Relaxed surfaces of MnMoO4 (P2/c)

Miller indices refer to the conventional cell with roughly a = 4.7 Å, b = 5.7 Å, c = 5.0 Å, beta = 90.6°. A slab's termination, or an adsorbate's site, needn't be the most stable one. Unless it was free, the lattice is the bulk crystal's, which may come from another functional.

A (010) slab with H added as an adsorbate (1 H, 8 Mn, 8 Mo and 32 O atoms, net moment 1 μB), relaxed in r2SCAN with the first 30 atoms held:
49
Lattice="4.9429 0 0 0.0907 9.4755 0 0 0 24.6276" pbc="T T F"
O 4.608 1.242 6.023
O 2.852 3.496 6.023
O 4.653 5.979 6.023
O 2.897 8.234 6.023
Mn 1.236 0 6.539
Mn 1.281 4.738 6.539
Mo 3.73 2.369 7.066
Mo 3.775 7.107 7.066
O 2.253 1.321 7.606
O 0.264 3.417 7.606
O 2.298 6.059 7.606
O 0.31 8.154 7.606
O 4.703 1.338 8.79
O 2.757 3.4 8.79
O 4.748 6.075 8.79
O 2.802 8.138 8.79
Mo 1.258 2.369 9.283
Mo 1.304 7.107 9.283
Mn 3.707 0 9.994
Mn 3.752 4.738 9.994
O 2.003 1.164 10.374
O 0.514 3.574 10.374
O 2.048 5.901 10.374
O 0.559 8.312 10.374
O 4.474 1.164 11.754
O 2.985 3.574 11.754
O 4.52 5.901 11.754
O 3.03 8.312 11.754
Mn 1.236 0 12.134
Mn 1.281 4.738 12.133
Mo 3.78 7.109 12.842
Mo 3.784 2.406 12.86
O 0.31 3.412 13.312
O 2.275 6.081 13.334
O 2.202 1.32 13.36
O 0.33 8.147 13.36
O 4.627 1.378 14.542
O 2.773 3.411 14.474
O 4.774 6.05 14.507
O 2.798 8.117 14.558
Mo 1.398 2.179 14.987
Mo 1.313 7.071 15.056
Mn 3.74 4.707 15.535
Mn 3.875 9.426 15.583
O 2.189 1.143 16.147
O 2.136 5.879 16.108
O 0.455 8.191 16.125
O 0.434 3.584 16.151
H 1.075 4.276 16.389

A (010) slab (8 Mn, 8 Mo and 32 O atoms), relaxed in HSE06+D4 with the first 30 atoms held:
48
Lattice="4.9429 0 0 0.0907 9.4755 0 0 0 24.6276" pbc="T T F"
O 4.608 1.242 6.023
O 2.852 3.496 6.023
O 4.653 5.979 6.023
O 2.897 8.234 6.023
Mn 1.236 0 6.539
Mn 1.281 4.738 6.539
Mo 3.73 2.369 7.066
Mo 3.775 7.107 7.066
O 2.253 1.321 7.606
O 0.264 3.417 7.606
O 2.298 6.059 7.606
O 0.31 8.154 7.606
O 4.703 1.338 8.79
O 2.757 3.4 8.79
O 4.748 6.075 8.79
O 2.802 8.138 8.79
Mo 1.258 2.369 9.283
Mo 1.304 7.107 9.283
Mn 3.707 0 9.994
Mn 3.752 4.738 9.994
O 2.003 1.164 10.374
O 0.514 3.574 10.374
O 2.048 5.901 10.374
O 0.559 8.312 10.374
O 4.474 1.164 11.754
O 2.985 3.574 11.754
O 4.52 5.901 11.754
O 3.03 8.312 11.754
Mn 1.236 0 12.134
Mn 1.281 4.738 12.133
Mo 3.73 2.369 12.81
Mo 3.775 7.107 12.81
O 2.26 1.355 13.324
O 0.257 3.383 13.324
O 2.306 6.092 13.324
O 0.302 8.121 13.324
O 4.744 1.329 14.474
O 2.716 3.409 14.474
O 4.789 6.067 14.474
O 2.761 8.146 14.474
Mo 1.258 2.369 15.023
Mo 1.304 7.107 15.023
Mn 3.707 0 15.525
Mn 3.752 4.738 15.525
O 2.114 1.262 16.063
O 0.402 3.476 16.063
O 2.16 6 16.063
O 0.448 8.214 16.063

A (010) slab with H added as an adsorbate (1 H, 8 Mn, 8 Mo and 32 O atoms, net moment 1 μB), relaxed in HSE06+D4 with the first 30 atoms held:
49
Lattice="4.9429 0 0 0.0907 9.4755 0 0 0 24.6276" pbc="T T F"
O 4.608 1.242 6.023
O 2.852 3.496 6.023
O 4.653 5.979 6.023
O 2.897 8.234 6.023
Mn 1.236 0 6.539
Mn 1.281 4.738 6.539
Mo 3.73 2.369 7.066
Mo 3.775 7.107 7.066
O 2.253 1.321 7.606
O 0.264 3.417 7.606
O 2.298 6.059 7.606
O 0.31 8.154 7.606
O 4.703 1.338 8.79
O 2.757 3.4 8.79
O 4.748 6.075 8.79
O 2.802 8.138 8.79
Mo 1.258 2.369 9.283
Mo 1.304 7.107 9.283
Mn 3.707 0 9.994
Mn 3.752 4.738 9.994
O 2.003 1.164 10.374
O 0.514 3.574 10.374
O 2.048 5.901 10.374
O 0.559 8.312 10.374
O 4.474 1.164 11.754
O 2.985 3.574 11.754
O 4.52 5.901 11.754
O 3.03 8.312 11.754
Mn 1.236 0 12.134
Mn 1.281 4.738 12.133
Mo 3.78 2.404 12.826
Mo 3.784 7.112 12.807
O 2.227 1.33 13.341
O 0.278 3.393 13.292
O 2.308 6.097 13.318
O 0.301 8.131 13.348
O 2.758 3.406 14.421
O 4.637 1.393 14.504
O 4.808 6.051 14.456
O 2.784 8.103 14.514
Mo 1.408 2.175 14.949
Mo 1.327 7.056 15.024
Mn 3.774 4.684 15.468
Mn 3.889 9.42 15.524
O 2.156 1.156 16.115
O 0.463 3.567 16.118
O 2.131 5.889 16.069
O 0.489 8.154 16.089
H 1.096 4.254 16.374
